Crystal record: ZnAlSiN3 (P21)

This crystal was derived from CaAlSiN3 (P21; itself a constructed crystal) by replacing Ca by Zn.

Our DFT code relaxed the cell in HSE06, with our DFT code's soft PAW datasets, plane waves to 420 eV, Gaussian smearing of 0.02 eV, and energies, forces and stresses corrected to twice the k-points along each axis by r2SCAN's change. That geometry also served for G0W0@HSE06 (VASP). A copy was also relaxed with r2SCAN (our DFT code).

Computing times, on virtual CPUs of a shared AMD EPYC server
Method | k-points | One run
HSE06 (our DFT code) | 3×3×3 | 52 s on 1 CPU
r2SCAN (our DFT code) | 6×5×6 | 61 s on 1 CPU
MS-B86bl (VASP) | 6×5×6 | not given
r2SCAN+rVV10 (our DFT code) | 6×5×6 | 37 s on 1 CPU
HSEsol (our DFT code) | 3×3×3 | 41 s on 1 CPU
G0W0@HSE06 (VASP) | 3×2×3 | not given
evGW0@r2SCAN (VASP) | 3×2×3 | not given
G0W0+BSE (VASP) | 5×5×5 | not given
One run is the wall time to compute the 12-atom cell from scratch, at fixed geometry with those k-points, plus any analysis of its bands, orbitals and charges, which differs between methods. Semilocal runs correct the energies, forces and stresses of HSE06 (our DFT code) and HSEsol (our DFT code) for a coarse k-mesh, and a single run's time leaves them out. The time of a method with +BSE in its name includes its semilocal bands and screening, but not the run whose gap it borrows.

The G0W0@HSE06 gap is rough, as its basis and k-mesh aren't fully converged. The HSE06 k-mesh is coarse, which can put its gap about 0.05 eV off.

The crystal is monoclinic (P21). Its primitive cell in fractional coordinates:
a, b, c = 5.369, 4.961, 5.382 Å; α, β, γ = 90°, 119.98°, 90°
N 0.1806 0.5938 0.6375
N 0.8194 0.0938 0.3625
N 0.2098 0.0641 0.0185
N 0.7902 0.5641 0.9815
N 0.4748 0.1194 0.6239
N 0.5252 0.6194 0.3761
Al 0.1705 0.9715 0.6681
Al 0.8295 0.4715 0.3319
Si 0.4962 0.4763 0.6614
Si 0.5038 0.9763 0.3386
Zn 0.1653 0.4726 0.9975
Zn 0.8347 0.9726 0.0025

Band gap (eV): HSE06 gives 4.89, G0W0@HSE06 gives 5.59, r2SCAN gives 3.99
Formation energy (eV/atom): HSE06 gives −1.082, r2SCAN gives −1.182
Volume per atom (Å³): HSE06 gives 10.35, r2SCAN gives 10.35
Harmonic-mean electron mass (m_e): r2SCAN gives 0.336

In HSE06 the gap is indirect. The self-consistent evGW0@r2SCAN in the program VASP gives a band gap of 5.42 eV. Excitons were added by the Bethe-Salpeter equation (G0W0+BSE, in VASP), on r2SCAN bands moved rigidly to the gap of G0W0@HSE06. The equation's k-mesh and limited bands can put its refractive index 5% off, or 10% near the absorption edge. Too narrow a borrowed gap puts the excitons too low by as much, and an index too high. In G0W0+BSE, the mean refractive index at 589 nm is 2.14.

At 0 K, HSE06 finds no imaginary vibration at the zone centre.